Relaxed structures from a DFT study of a 4-layer stack of BN in Ab Ca Bc Cb stacking; sites lettered from the bottom, anions in capitals

They can include metastable forms, forms that only their symmetry keeps from distorting, and reference structures, such as a clean host or a free molecule. Many lattices were held, and may come from another functional.

A free-standing sheet (4 B and 4 N atoms), relaxed in r2SCAN+rVV10:
8
Lattice="2.1632 -1.2489 0 2.1632 1.2489 0 0 0 24" pbc="T T F"
N 0 0 7.088
B 1.442 0 7.089
B 0 0 10.366
N 2.884 0 10.366
N 1.442 0 13.63
B 2.884 0 13.63
B 1.442 0 16.915
N 2.884 0 16.917

A free-standing sheet (4 B and 4 N atoms), relaxed in rev-vdW-DF2:
8
Lattice="2.1726 -1.2544 0 2.1726 1.2544 0 0 0 24" pbc="T T F"
N 0 0 7.094
B 1.448 0 7.095
B 0 0 10.367
N 2.897 0 10.367
N 1.448 0 13.627
B 2.897 0 13.627
B 1.448 0 16.911
N 2.897 0 16.912

A free-standing sheet (4 B and 4 N atoms), relaxed in optB86b-vdW:
8
Lattice="2.1739 -1.2551 0 2.1739 1.2551 0 0 0 24" pbc="T T F"
N 0 0 7.115
B 1.449 0 7.115
B 0 0 10.373
N 2.899 0 10.374
N 1.449 0 13.62
B 2.899 0 13.62
B 1.449 0 16.891
N 2.899 0 16.892

A free-standing sheet (4 B and 4 N atoms), relaxed in LDA:
8
Lattice="2.156 -1.2447 0 2.156 1.2447 0 0 0 24" pbc="T T F"
N 0 0 7.152
B 1.437 0 7.153
B 0 0 10.38
N 2.875 0 10.381
N 1.437 0 13.609
B 2.875 0 13.609
B 1.437 0 16.856
N 2.875 0 16.858
